Relaxed structures from a DFT study of the reaction B2H6(g) → BH3* + BH3(g) (dissociative adsorption) at the two atoms of one dimer (bare Ge and bare Ge) on otherwise Cl-covered Ge(001)-2×1

They can include metastable forms and reference structures, such as a clean host or a free molecule. Learned potentials proposed many of the starting structures, and made any amorphous part.

A slab (B2Cl14Ge112H38), relaxed in r2SCAN+rVV10 with the first 64 atoms held:
166
Lattice="16.001 0 0 0 16.001 0 0 0 27.5" pbc="T T F"
H 2 0.829 6
H 6 0.829 6
H 10.001 0.829 6
H 14.001 0.829 6
H 2 3.171 6
H 6 3.171 6
H 10.001 3.171 6
H 14.001 3.171 6
H 2 4.829 6
H 6 4.829 6
H 10.001 4.829 6
H 14.001 4.829 6
H 2 7.171 6
H 6 7.171 6
H 10.001 7.171 6
H 14.001 7.171 6
H 2 8.83 6
H 6 8.83 6
H 10.001 8.83 6
H 14.001 8.83 6
H 2 11.172 6
H 6 11.172 6
H 10.001 11.172 6
H 14.001 11.172 6
H 2 12.83 6
H 6 12.83 6
H 10.001 12.83 6
H 14.001 12.83 6
H 2 15.172 6
H 6 15.172 6
H 10.001 15.172 6
H 14.001 15.172 6
Ge 2 2 7
Ge 6 2 7
Ge 10.001 2 7
Ge 14.001 2 7
Ge 2 6 7
Ge 6 6 7
Ge 10.001 6 7
Ge 14.001 6 7
Ge 2 10.001 7
Ge 6 10.001 7
Ge 10.001 10.001 7
Ge 14.001 10.001 7
Ge 2 14.001 7
Ge 6 14.001 7
Ge 10.001 14.001 7
Ge 14.001 14.001 7
Ge 0 2 8.414
Ge 4 2 8.414
Ge 8.001 2 8.414
Ge 12.001 2 8.414
Ge 0 6 8.414
Ge 4 6 8.414
Ge 8.001 6 8.414
Ge 12.001 6 8.414
Ge 0 10.001 8.414
Ge 4 10.001 8.414
Ge 8.001 10.001 8.414
Ge 12.001 10.001 8.414
Ge 0 14.001 8.414
Ge 4 14.001 8.414
Ge 8.001 14.001 8.414
Ge 12.001 14.001 8.414
Ge 4.029 -0.001 9.824
Ge 7.978 0 9.825
Ge 12.028 -0.001 9.824
Ge 15.973 0 9.822
Ge 4.027 4.001 9.823
Ge 7.977 4.001 9.826
Ge 12.026 4.001 9.826
Ge 15.963 4.002 9.827
Ge 4.023 8 9.819
Ge 7.976 8 9.817
Ge 12.035 7.999 9.82
Ge 15.968 8 9.82
Ge 4.027 12 9.823
Ge 7.977 12.001 9.825
Ge 12.029 12.001 9.823
Ge 15.966 11.999 9.826
Ge 10.003 7.998 11.147
Ge 2 -0.001 11.159
Ge 10.003 -0.001 11.169
Ge 1.996 3.997 11.155
Ge 10.001 4.003 11.171
Ge 1.996 8 11.154
Ge 1.998 12.001 11.157
Ge 10.004 12.002 11.164
Ge 6.004 -0.001 11.311
Ge 14.001 0.001 11.31
Ge 6.003 4 11.31
Ge 13.99 4.013 11.323
Ge 5.999 8 11.294
Ge 14.005 7.999 11.313
Ge 6.003 12.002 11.309
Ge 13.994 11.989 11.32
Ge 1.998 1.999 12.535
Ge 10.006 2.001 12.545
Ge 1.992 5.999 12.527
Ge 10.031 6.014 12.542
Ge 1.996 9.999 12.53
Ge 10.039 9.989 12.525
Ge 1.999 13.999 12.536
Ge 10.004 13.998 12.548
Ge 6.002 2 12.768
Ge 13.994 2.002 12.765
Ge 5.997 6.011 12.758
Ge 13.956 6.012 12.788
Ge 5.998 9.991 12.753
Ge 13.963 9.989 12.781
Ge 6.004 13.999 12.77
Ge 13.997 14 12.762
Ge 8.1 9.997 14.045
Ge 0.085 2 14.075
Ge 3.91 1.998 14.078
Ge 8.09 2.003 14.085
Ge 11.915 2.014 14.096
Ge 0.074 5.999 14.062
Ge 3.905 5.998 14.069
Ge 8.09 6.01 14.072
Ge 11.885 6.165 14.147
Ge 11.891 9.84 14.131
Ge 0.076 10 14.062
Ge 3.909 10 14.073
Ge 0.086 13.999 14.076
Ge 3.911 14 14.079
Ge 8.089 13.995 14.094
Ge 11.918 13.991 14.092
Ge 9.037 8.011 15.13
Ge 0.735 -0.001 15.33
Ge 3.256 -0.001 15.334
Ge 8.746 0 15.34
Ge 11.269 0.001 15.342
Ge 0.733 4.005 15.325
Ge 3.254 4 15.327
Ge 8.777 4.012 15.309
Ge 11.3 4.068 15.297
Ge 0.725 7.999 15.317
Ge 3.25 7.998 15.32
Ge 11.309 11.934 15.281
Ge 0.735 11.993 15.326
Ge 3.256 11.998 15.329
Ge 8.789 11.977 15.303
Ge 11.512 8.012 15.843
H 7.985 8.089 16.738
Cl 0.001 4.002 17.35
Cl 7.991 4.053 17.333
Cl 4.034 7.983 17.337
Cl 15.951 7.998 17.33
Cl 8.057 11.837 17.339
Cl 11.975 11.925 17.341
Cl 3.991 0 17.357
Cl 11.992 -0.001 17.37
Cl 15.999 0 17.352
Cl 3.991 4.009 17.353
Cl 11.966 4.066 17.355
Cl 0.005 11.994 17.352
Cl 3.998 11.986 17.352
Cl 8.005 15.994 17.363
B 7.88 8.13 17.974
H 9.903 6.665 18.337
H 7.854 6.905 18.392
H 6.963 8.764 18.369
H 9.002 8.52 18.486
B 9.039 7.246 18.904
H 8.93 7.26 20.084

A slab (B2Cl14Ge112H38), relaxed in r2SCAN+rVV10 with the first 64 atoms held:
166
Lattice="16.001 0 0 0 16.001 0 0 0 27.5" pbc="T T F"
H 2 0.829 6
H 6 0.829 6
H 10.001 0.829 6
H 14.001 0.829 6
H 2 3.171 6
H 6 3.171 6
H 10.001 3.171 6
H 14.001 3.171 6
H 2 4.829 6
H 6 4.829 6
H 10.001 4.829 6
H 14.001 4.829 6
H 2 7.171 6
H 6 7.171 6
H 10.001 7.171 6
H 14.001 7.171 6
H 2 8.83 6
H 6 8.83 6
H 10.001 8.83 6
H 14.001 8.83 6
H 2 11.172 6
H 6 11.172 6
H 10.001 11.172 6
H 14.001 11.172 6
H 2 12.83 6
H 6 12.83 6
H 10.001 12.83 6
H 14.001 12.83 6
H 2 15.172 6
H 6 15.172 6
H 10.001 15.172 6
H 14.001 15.172 6
Ge 2 2 7
Ge 6 2 7
Ge 10.001 2 7
Ge 14.001 2 7
Ge 2 6 7
Ge 6 6 7
Ge 10.001 6 7
Ge 14.001 6 7
Ge 2 10.001 7
Ge 6 10.001 7
Ge 10.001 10.001 7
Ge 14.001 10.001 7
Ge 2 14.001 7
Ge 6 14.001 7
Ge 10.001 14.001 7
Ge 14.001 14.001 7
Ge 0 2 8.414
Ge 4 2 8.414
Ge 8.001 2 8.414
Ge 12.001 2 8.414
Ge 0 6 8.414
Ge 4 6 8.414
Ge 8.001 6 8.414
Ge 12.001 6 8.414
Ge 0 10.001 8.414
Ge 4 10.001 8.414
Ge 8.001 10.001 8.414
Ge 12.001 10.001 8.414
Ge 0 14.001 8.414
Ge 4 14.001 8.414
Ge 8.001 14.001 8.414
Ge 12.001 14.001 8.414
Ge 4.029 0 9.824
Ge 7.978 0 9.825
Ge 12.029 -0.001 9.824
Ge 15.974 0 9.822
Ge 4.027 4.001 9.824
Ge 7.977 4.001 9.825
Ge 12.026 4 9.826
Ge 15.964 4.002 9.826
Ge 4.023 8 9.819
Ge 7.977 8.001 9.817
Ge 12.034 7.999 9.821
Ge 15.968 8.001 9.82
Ge 4.027 12 9.823
Ge 7.978 12 9.825
Ge 12.029 12.001 9.823
Ge 15.965 11.999 9.826
Ge 10.002 7.999 11.149
Ge 2.001 0.001 11.159
Ge 10.004 -0.001 11.168
Ge 1.996 3.999 11.156
Ge 10 4.003 11.17
Ge 1.996 8.001 11.154
Ge 1.997 12.003 11.156
Ge 10.005 12.001 11.165
Ge 6.004 0 11.31
Ge 14.002 -0.001 11.31
Ge 6.003 4 11.31
Ge 13.992 4.012 11.322
Ge 6.001 7.999 11.294
Ge 14.004 8 11.314
Ge 6.004 12.002 11.308
Ge 13.992 11.988 11.322
Ge 2 2.001 12.536
Ge 10.007 2 12.544
Ge 1.992 6.001 12.529
Ge 10.028 6.013 12.542
Ge 1.993 10.002 12.529
Ge 10.039 9.991 12.53
Ge 1.999 14.001 12.535
Ge 10.006 13.999 12.545
Ge 6.003 2.001 12.769
Ge 13.999 2 12.763
Ge 5.999 6.01 12.758
Ge 13.959 6.012 12.785
Ge 5.999 9.991 12.753
Ge 13.958 9.988 12.787
Ge 6.003 14 12.768
Ge 13.995 13.999 12.765
Ge 8.101 9.997 14.048
Ge 0.087 2.001 14.078
Ge 3.912 2 14.078
Ge 8.092 2 14.086
Ge 11.919 2.008 14.09
Ge 0.074 6 14.066
Ge 3.907 6.001 14.068
Ge 8.089 6.003 14.076
Ge 11.888 6.163 14.138
Ge 11.886 9.838 14.142
Ge 0.074 10.001 14.064
Ge 3.909 10.004 14.067
Ge 0.086 14 14.076
Ge 3.911 14.002 14.078
Ge 8.09 13.996 14.087
Ge 11.916 13.986 14.095
Ge 9.032 8.006 15.136
Ge 0.737 0 15.331
Ge 3.258 0.001 15.333
Ge 0.736 4.006 15.328
Ge 3.259 4.004 15.327
Ge 8.793 4.006 15.307
Ge 11.313 4.064 15.282
Ge 0.729 8.001 15.318
Ge 3.252 8.004 15.314
Ge 11.299 11.933 15.293
Ge 0.734 11.995 15.326
Ge 3.255 12.001 15.327
Ge 8.776 11.982 15.305
Ge 8.747 15.998 15.339
Ge 11.27 15.999 15.341
Ge 11.508 7.997 15.845
H 7.942 8.064 16.717
Cl 4.014 4.025 17.347
Cl 11.981 4.069 17.341
Cl 4.028 8.017 17.336
Cl 15.97 8.001 17.337
Cl 7.994 11.885 17.325
Cl 3.995 0.004 17.356
Cl 11.993 0.002 17.369
Cl 0.011 4.004 17.355
Cl 8.07 4.058 17.352
Cl 11.964 11.932 17.352
Cl 0.004 11.996 17.352
Cl 3.994 11.993 17.352
Cl 0.001 15.999 17.353
Cl 8.006 15.994 17.362
B 8.309 8.196 17.899
H 9.194 8.936 18.156
H 8.515 7.003 18.354
H 7.222 8.498 18.532
H 6.52 6.561 18.619
B 7.382 7.26 19.026
H 7.666 7.369 20.172

A slab (B2Cl14Ge112H38), relaxed in r2SCAN+rVV10 with the first 64 atoms held:
166
Lattice="16.001 0 0 0 16.001 0 0 0 27.5" pbc="T T F"
H 2 0.829 6
H 6 0.829 6
H 10.001 0.829 6
H 14.001 0.829 6
H 2 3.171 6
H 6 3.171 6
H 10.001 3.171 6
H 14.001 3.171 6
H 2 4.829 6
H 6 4.829 6
H 10.001 4.829 6
H 14.001 4.829 6
H 2 7.171 6
H 6 7.171 6
H 10.001 7.171 6
H 14.001 7.171 6
H 2 8.83 6
H 6 8.83 6
H 10.001 8.83 6
H 14.001 8.83 6
H 2 11.172 6
H 6 11.172 6
H 10.001 11.172 6
H 14.001 11.172 6
H 2 12.83 6
H 6 12.83 6
H 10.001 12.83 6
H 14.001 12.83 6
H 2 15.172 6
H 6 15.172 6
H 10.001 15.172 6
H 14.001 15.172 6
Ge 2 2 7
Ge 6 2 7
Ge 10.001 2 7
Ge 14.001 2 7
Ge 2 6 7
Ge 6 6 7
Ge 10.001 6 7
Ge 14.001 6 7
Ge 2 10.001 7
Ge 6 10.001 7
Ge 10.001 10.001 7
Ge 14.001 10.001 7
Ge 2 14.001 7
Ge 6 14.001 7
Ge 10.001 14.001 7
Ge 14.001 14.001 7
Ge 0 2 8.414
Ge 4 2 8.414
Ge 8.001 2 8.414
Ge 12.001 2 8.414
Ge 0 6 8.414
Ge 4 6 8.414
Ge 8.001 6 8.414
Ge 12.001 6 8.414
Ge 0 10.001 8.414
Ge 4 10.001 8.414
Ge 8.001 10.001 8.414
Ge 12.001 10.001 8.414
Ge 0 14.001 8.414
Ge 4 14.001 8.414
Ge 8.001 14.001 8.414
Ge 12.001 14.001 8.414
Ge 4.029 0 9.824
Ge 7.978 0 9.825
Ge 12.029 0 9.824
Ge 15.973 0 9.822
Ge 4.027 4.001 9.823
Ge 7.977 4.001 9.824
Ge 12.028 4 9.825
Ge 15.965 4.002 9.826
Ge 4.023 8 9.819
Ge 7.977 8.001 9.816
Ge 12.035 8 9.82
Ge 15.968 8.001 9.82
Ge 4.027 12 9.823
Ge 7.978 12 9.825
Ge 12.029 12.001 9.824
Ge 15.964 11.999 9.826
Ge 10.003 8 11.147
Ge 2.001 0.001 11.159
Ge 10.004 0 11.168
Ge 1.997 4 11.156
Ge 10.002 4.001 11.168
Ge 1.996 8.001 11.153
Ge 1.997 12.003 11.155
Ge 10.004 12.001 11.167
Ge 6.004 0 11.31
Ge 14.002 -0.001 11.31
Ge 6.004 3.999 11.308
Ge 13.993 4.011 11.321
Ge 6.001 8 11.293
Ge 14.005 8.001 11.314
Ge 6.004 12.002 11.308
Ge 13.993 11.988 11.322
Ge 2 2.001 12.535
Ge 10.007 2 12.545
Ge 1.994 6.001 12.529
Ge 10.034 6.012 12.534
Ge 1.993 10.002 12.527
Ge 10.038 9.99 12.532
Ge 1.999 14.001 12.534
Ge 10.007 14 12.545
Ge 6.005 2.001 12.768
Ge 13.999 2 12.762
Ge 5.999 6.009 12.753
Ge 13.962 6.011 12.783
Ge 6 9.991 12.752
Ge 13.959 9.989 12.787
Ge 6.003 14 12.767
Ge 13.996 13.999 12.765
Ge 0.088 2.001 14.076
Ge 3.912 2.001 14.077
Ge 8.092 2 14.088
Ge 11.92 2.008 14.09
Ge 0.076 6.001 14.065
Ge 3.909 6 14.067
Ge 8.093 6 14.062
Ge 11.891 6.162 14.134
Ge 11.888 9.837 14.142
Ge 0.075 10 14.064
Ge 3.909 10.005 14.064
Ge 8.098 9.997 14.053
Ge 0.087 14.001 14.075
Ge 3.912 14.003 14.076
Ge 8.091 13.997 14.085
Ge 11.917 13.986 14.095
Ge 9.034 7.999 15.129
Ge 0.738 0 15.33
Ge 3.259 0.001 15.331
Ge 11.272 -0.001 15.341
Ge 0.737 4.006 15.326
Ge 3.259 4.004 15.326
Ge 8.791 4.01 15.303
Ge 11.312 4.065 15.281
Ge 0.732 8.001 15.32
Ge 3.256 8.004 15.312
Ge 11.3 11.933 15.292
Ge 0.735 11.995 15.324
Ge 3.256 12.001 15.325
Ge 8.776 11.986 15.305
Ge 8.748 15.998 15.34
Ge 11.508 7.994 15.841
H 7.942 7.984 16.712
Cl 4.013 4.022 17.346
Cl 8.059 4.096 17.344
Cl 11.978 4.07 17.34
Cl 4.04 8.014 17.331
Cl 15.981 8.001 17.341
Cl 7.989 11.904 17.324
Cl 0.002 11.995 17.348
Cl 3.998 11.99 17.349
Cl 0.002 -0.001 17.353
Cl 4.001 0.002 17.352
Cl 11.994 0.002 17.369
Cl 0.006 4.005 17.352
Cl 11.964 11.932 17.352
Cl 8.011 15.998 17.364
B 8.306 8.227 17.877
H 9.183 8.994 18.076
H 8.525 7.079 18.433
H 7.216 8.57 18.485
H 6.533 6.636 18.722
B 7.386 7.377 19.074
H 7.662 7.582 20.209

A slab (BCl14Ge112H35), relaxed in r2SCAN+rVV10 with the first 64 atoms held:
162
Lattice="16.001 0 0 0 16.001 0 0 0 27.5" pbc="T T F"
H 2 0.829 6
H 6 0.829 6
H 10.001 0.829 6
H 14.001 0.829 6
H 2 3.171 6
H 6 3.171 6
H 10.001 3.171 6
H 14.001 3.171 6
H 2 4.829 6
H 6 4.829 6
H 10.001 4.829 6
H 14.001 4.829 6
H 2 7.171 6
H 6 7.171 6
H 10.001 7.171 6
H 14.001 7.171 6
H 2 8.83 6
H 6 8.83 6
H 10.001 8.83 6
H 14.001 8.83 6
H 2 11.172 6
H 6 11.172 6
H 10.001 11.172 6
H 14.001 11.172 6
H 2 12.83 6
H 6 12.83 6
H 10.001 12.83 6
H 14.001 12.83 6
H 2 15.172 6
H 6 15.172 6
H 10.001 15.172 6
H 14.001 15.172 6
Ge 2 2 7
Ge 6 2 7
Ge 10.001 2 7
Ge 14.001 2 7
Ge 2 6 7
Ge 6 6 7
Ge 10.001 6 7
Ge 14.001 6 7
Ge 2 10.001 7
Ge 6 10.001 7
Ge 10.001 10.001 7
Ge 14.001 10.001 7
Ge 2 14.001 7
Ge 6 14.001 7
Ge 10.001 14.001 7
Ge 14.001 14.001 7
Ge 0 2 8.414
Ge 4 2 8.414
Ge 8.001 2 8.414
Ge 12.001 2 8.414
Ge 0 6 8.414
Ge 4 6 8.414
Ge 8.001 6 8.414
Ge 12.001 6 8.414
Ge 0 10.001 8.414
Ge 4 10.001 8.414
Ge 8.001 10.001 8.414
Ge 12.001 10.001 8.414
Ge 0 14.001 8.414
Ge 4 14.001 8.414
Ge 8.001 14.001 8.414
Ge 12.001 14.001 8.414
Ge 4.029 0 9.825
Ge 7.977 0 9.825
Ge 12.027 0 9.824
Ge 15.974 0 9.823
Ge 4.027 4.001 9.824
Ge 7.971 3.997 9.818
Ge 12.033 3.996 9.817
Ge 15.969 4.002 9.826
Ge 4.028 8 9.825
Ge 7.981 8.001 9.824
Ge 12.024 8 9.827
Ge 15.969 8.001 9.824
Ge 4.027 12 9.824
Ge 7.971 12.004 9.818
Ge 12.033 12.004 9.817
Ge 15.969 11.999 9.826
Ge 10.003 3.985 11.139
Ge 10.003 12.015 11.139
Ge 2 0 11.161
Ge 10.002 0 11.169
Ge 1.998 3.999 11.159
Ge 1.998 8 11.158
Ge 10 8 11.177
Ge 1.998 12.002 11.159
Ge 6.004 0 11.312
Ge 14.001 0 11.309
Ge 6.003 4.001 11.311
Ge 13.995 4.008 11.317
Ge 6.007 8.001 11.308
Ge 13.998 8 11.315
Ge 6.003 12 11.311
Ge 13.995 11.992 11.317
Ge 2 2 12.537
Ge 10.003 2.003 12.538
Ge 1.995 5.999 12.533
Ge 10.009 5.971 12.519
Ge 1.995 10.001 12.534
Ge 10.009 10.03 12.519
Ge 2 14.001 12.537
Ge 10.003 13.997 12.538
Ge 6.002 2.002 12.769
Ge 14 2.001 12.764
Ge 6.003 6.004 12.77
Ge 13.976 6.006 12.784
Ge 6.003 9.997 12.769
Ge 13.977 9.994 12.783
Ge 6.002 13.999 12.769
Ge 14 14 12.764
Ge 0.088 2 14.079
Ge 3.91 1.999 14.08
Ge 8.092 2 14.085
Ge 11.915 2.003 14.084
Ge 0.082 6 14.076
Ge 3.907 5.998 14.075
Ge 8.106 5.958 14.074
Ge 11.879 6.045 14.098
Ge 0.082 10 14.077
Ge 3.908 10.003 14.076
Ge 8.106 10.042 14.074
Ge 11.879 9.956 14.098
Ge 0.088 14 14.079
Ge 3.911 14.001 14.081
Ge 8.092 14 14.085
Ge 11.915 13.998 14.084
Ge 8.951 8 15.089
Ge 0.738 -0.001 15.335
Ge 3.259 0 15.337
Ge 8.744 0 15.336
Ge 11.265 0 15.337
Ge 0.737 4.001 15.333
Ge 3.258 4 15.334
Ge 11.286 4.014 15.333
Ge 0.737 8 15.331
Ge 3.262 8 15.327
Ge 0.737 11.999 15.334
Ge 3.258 12.001 15.334
Ge 11.286 11.987 15.333
Ge 8.768 3.984 15.354
Ge 8.768 12.016 15.353
Ge 11.431 8.001 15.507
H 8.714 7.999 16.755
B 10.064 8.005 17.14
Cl 4.056 7.999 17.33
Cl 15.971 8 17.345
Cl 4 0 17.356
Cl 8.013 0 17.359
Cl 11.991 0.002 17.362
Cl 15.998 -0.001 17.354
Cl 0.005 3.998 17.357
Cl 3.996 4.002 17.355
Cl 8.014 4.042 17.371
Cl 12.02 4.037 17.359
Cl 0.006 12.001 17.358
Cl 3.996 11.999 17.356
Cl 8.013 11.958 17.369
Cl 12.019 11.967 17.359
H 10.099 6.951 17.699
H 10.095 9.065 17.688

A slab (BCl14Ge112H35), relaxed in r2SCAN+rVV10 with the first 64 atoms held:
162
Lattice="16.001 0 0 0 16.001 0 0 0 27.5" pbc="T T F"
H 2 0.829 6
H 6 0.829 6
H 10.001 0.829 6
H 14.001 0.829 6
H 2 3.171 6
H 6 3.171 6
H 10.001 3.171 6
H 14.001 3.171 6
H 2 4.829 6
H 6 4.829 6
H 10.001 4.829 6
H 14.001 4.829 6
H 2 7.171 6
H 6 7.171 6
H 10.001 7.171 6
H 14.001 7.171 6
H 2 8.83 6
H 6 8.83 6
H 10.001 8.83 6
H 14.001 8.83 6
H 2 11.172 6
H 6 11.172 6
H 10.001 11.172 6
H 14.001 11.172 6
H 2 12.83 6
H 6 12.83 6
H 10.001 12.83 6
H 14.001 12.83 6
H 2 15.172 6
H 6 15.172 6
H 10.001 15.172 6
H 14.001 15.172 6
Ge 2 2 7
Ge 6 2 7
Ge 10.001 2 7
Ge 14.001 2 7
Ge 2 6 7
Ge 6 6 7
Ge 10.001 6 7
Ge 14.001 6 7
Ge 2 10.001 7
Ge 6 10.001 7
Ge 10.001 10.001 7
Ge 14.001 10.001 7
Ge 2 14.001 7
Ge 6 14.001 7
Ge 10.001 14.001 7
Ge 14.001 14.001 7
Ge 0 2 8.414
Ge 4 2 8.414
Ge 8.001 2 8.414
Ge 12.001 2 8.414
Ge 0 6 8.414
Ge 4 6 8.414
Ge 8.001 6 8.414
Ge 12.001 6 8.414
Ge 0 10.001 8.414
Ge 4 10.001 8.414
Ge 8.001 10.001 8.414
Ge 12.001 10.001 8.414
Ge 0 14.001 8.414
Ge 4 14.001 8.414
Ge 8.001 14.001 8.414
Ge 12.001 14.001 8.414
Ge 4.031 -0.001 9.824
Ge 7.978 0 9.824
Ge 12.034 -0.001 9.821
Ge 15.978 -0.001 9.819
Ge 4.015 3.998 9.819
Ge 7.97 4.002 9.826
Ge 12.004 4.009 9.84
Ge 15.958 4.002 9.826
Ge 4.023 7.998 9.821
Ge 7.974 8 9.818
Ge 12.035 7.994 9.823
Ge 15.97 8 9.821
Ge 4.032 12 9.823
Ge 7.98 12 9.825
Ge 12.045 12.006 9.812
Ge 15.974 11.998 9.827
Ge 10.024 12.029 11.14
Ge 10.008 0.009 11.159
Ge 1.99 3.997 11.158
Ge 9.972 4.039 11.207
Ge 1.997 7.999 11.159
Ge 9.999 8.021 11.152
Ge 2.005 11.998 11.16
Ge 2.003 15.998 11.159
Ge 5.99 3.981 11.297
Ge 13.983 4.008 11.32
Ge 6.001 7.994 11.301
Ge 14.007 7.997 11.314
Ge 6.005 11.991 11.311
Ge 14 11.989 11.317
Ge 6.006 15.992 11.311
Ge 14.009 15.998 11.304
Ge 2 1.997 12.535
Ge 10.01 2.004 12.538
Ge 1.99 5.997 12.533
Ge 2.008 9.998 12.537
Ge 10.074 10.031 12.493
Ge 2.005 13.998 12.536
Ge 10.014 14.011 12.538
Ge 10.014 6.069 12.602
Ge 5.969 5.981 12.738
Ge 6.003 1.991 12.769
Ge 14.005 1.994 12.758
Ge 13.958 6.005 12.783
Ge 5.998 9.983 12.764
Ge 13.968 9.99 12.779
Ge 6.007 13.99 12.769
Ge 14.005 13.999 12.758
Ge 8.143 10.025 13.98
Ge 0.09 1.996 14.079
Ge 3.911 1.994 14.078
Ge 8.099 1.97 14.077
Ge 11.927 1.996 14.078
Ge 8.013 5.938 14.147
Ge 0.069 5.992 14.063
Ge 3.897 6 14.083
Ge 11.9 9.839 14.13
Ge 0.079 10.002 14.056
Ge 3.912 9.989 14.096
Ge 0.091 13.996 14.075
Ge 3.915 13.996 14.08
Ge 8.1 13.982 14.08
Ge 11.926 13.987 14.083
Ge 11.901 6.155 14.164
Ge 9.054 8.074 15.138
Ge 8.822 3.935 15.337
Ge 0.735 4.001 15.331
Ge 3.258 3.995 15.331
Ge 11.337 4.041 15.287
Ge 0.705 7.997 15.308
Ge 3.224 7.994 15.348
Ge 11.322 11.935 15.281
Ge 0.736 11.991 15.327
Ge 3.258 11.998 15.336
Ge 8.803 11.975 15.299
Ge 0.74 15.996 15.332
Ge 3.261 15.996 15.335
Ge 8.753 15.976 15.337
Ge 11.276 15.992 15.337
H 6.284 7.849 15.383
B 7.141 7.167 15.854
Ge 11.513 8 15.852
H 6.908 6.219 16.54
H 7.966 7.862 16.561
Cl 4.022 4.008 17.344
Cl 12.031 4.035 17.332
Cl 15.89 8.002 17.305
Cl 8.026 11.84 17.31
Cl 12.003 11.944 17.332
Cl 0.002 11.992 17.349
Cl 3.996 0.004 17.357
Cl 12.005 0.002 17.361
Cl 8.145 3.884 17.383
Cl 0.008 4 17.356
Cl 3.873 8 17.403
Cl 3.99 12.006 17.36
Cl 0.003 15.995 17.353
Cl 8.008 15.957 17.355

A slab (BCl14Ge112H35), relaxed in r2SCAN+rVV10 with the first 64 atoms held:
162
Lattice="16.001 0 0 0 16.001 0 0 0 27.5" pbc="T T F"
H 2 0.829 6
H 6 0.829 6
H 10.001 0.829 6
H 14.001 0.829 6
H 2 3.171 6
H 6 3.171 6
H 10.001 3.171 6
H 14.001 3.171 6
H 2 4.829 6
H 6 4.829 6
H 10.001 4.829 6
H 14.001 4.829 6
H 2 7.171 6
H 6 7.171 6
H 10.001 7.171 6
H 14.001 7.171 6
H 2 8.83 6
H 6 8.83 6
H 10.001 8.83 6
H 14.001 8.83 6
H 2 11.172 6
H 6 11.172 6
H 10.001 11.172 6
H 14.001 11.172 6
H 2 12.83 6
H 6 12.83 6
H 10.001 12.83 6
H 14.001 12.83 6
H 2 15.172 6
H 6 15.172 6
H 10.001 15.172 6
H 14.001 15.172 6
Ge 2 2 7
Ge 6 2 7
Ge 10.001 2 7
Ge 14.001 2 7
Ge 2 6 7
Ge 6 6 7
Ge 10.001 6 7
Ge 14.001 6 7
Ge 2 10.001 7
Ge 6 10.001 7
Ge 10.001 10.001 7
Ge 14.001 10.001 7
Ge 2 14.001 7
Ge 6 14.001 7
Ge 10.001 14.001 7
Ge 14.001 14.001 7
Ge 0 2 8.414
Ge 4 2 8.414
Ge 8.001 2 8.414
Ge 12.001 2 8.414
Ge 0 6 8.414
Ge 4 6 8.414
Ge 8.001 6 8.414
Ge 12.001 6 8.414
Ge 0 10.001 8.414
Ge 4 10.001 8.414
Ge 8.001 10.001 8.414
Ge 12.001 10.001 8.414
Ge 0 14.001 8.414
Ge 4 14.001 8.414
Ge 8.001 14.001 8.414
Ge 12.001 14.001 8.414
Ge 4.025 0 9.821
Ge 7.969 0 9.823
Ge 12.027 0 9.822
Ge 15.973 0 9.823
Ge 4.031 4 9.823
Ge 7.97 4.006 9.831
Ge 12.027 3.999 9.819
Ge 15.979 4.001 9.824
Ge 4.029 8 9.822
Ge 7.957 8.001 9.822
Ge 12.028 8.001 9.816
Ge 15.981 8.001 9.821
Ge 4.031 12.001 9.823
Ge 7.97 11.996 9.831
Ge 12.028 12.002 9.819
Ge 15.98 12 9.824
Ge 9.996 8.001 11.14
Ge 1.999 0 11.161
Ge 9.999 0 11.157
Ge 2.006 4.004 11.164
Ge 10.009 3.998 11.165
Ge 2.005 8.001 11.165
Ge 2.007 11.998 11.163
Ge 10.008 12.003 11.164
Ge 5.994 0 11.309
Ge 13.999 0 11.308
Ge 5.993 4.012 11.323
Ge 13.998 3.992 11.3
Ge 5.987 8.001 11.322
Ge 14.002 8.001 11.294
Ge 5.994 11.989 11.322
Ge 13.998 12.009 11.3
Ge 2 2.001 12.536
Ge 9.998 1.996 12.537
Ge 2.013 6.002 12.545
Ge 9.969 6.018 12.53
Ge 2.013 9.999 12.544
Ge 9.968 9.984 12.532
Ge 2 14.001 12.536
Ge 9.998 14.006 12.537
Ge 14.003 5.999 12.74
Ge 14.004 10.002 12.74
Ge 5.995 2.001 12.763
Ge 14 1.999 12.766
Ge 6.002 6.009 12.792
Ge 6.002 9.993 12.792
Ge 5.995 14.001 12.763
Ge 14 14.002 12.766
Ge 0.088 2 14.078
Ge 3.908 2.002 14.083
Ge 8.082 2.002 14.075
Ge 11.91 2 14.08
Ge 0.081 5.989 14.056
Ge 3.909 6.017 14.118
Ge 11.93 6 14.078
Ge 8.093 6.087 14.098
Ge 8.092 9.91 14.101
Ge 0.081 10.012 14.056
Ge 3.909 9.985 14.118
Ge 11.931 10.004 14.078
Ge 0.088 14.001 14.078
Ge 3.908 14 14.082
Ge 8.083 13.996 14.075
Ge 11.91 14.003 14.08
Ge 10.961 8.003 15.057
Ge 0.737 0 15.334
Ge 3.258 0.001 15.337
Ge 8.728 -0.001 15.333
Ge 11.251 0.001 15.339
Ge 0.734 4.001 15.332
Ge 3.256 4.001 15.343
Ge 8.696 4.033 15.299
Ge 11.214 4.003 15.312
Ge 0.679 8 15.297
Ge 0.734 12 15.332
Ge 3.257 12.001 15.343
Ge 8.696 11.966 15.301
Ge 11.214 12.001 15.312
Ge 3.192 8.001 15.388
Ge 8.452 7.997 15.634
H 6.218 7.969 16.079
B 6.924 8.014 17.089
Cl 8.016 3.989 17.34
Cl 15.982 4.009 17.348
Cl 11.974 4.073 17.328
Cl 15.823 8.001 17.276
Cl 11.977 11.931 17.328
Cl 8.025 12.029 17.345
Cl 15.982 11.992 17.347
Cl 3.991 0.001 17.358
Cl 7.99 0.002 17.352
Cl 11.985 0 17.361
Cl 15.993 0 17.352
Cl 3.985 3.988 17.366
Cl 3.987 12.017 17.364
Cl 3.626 8.003 17.491
H 6.961 9.08 17.63
H 6.983 6.995 17.709
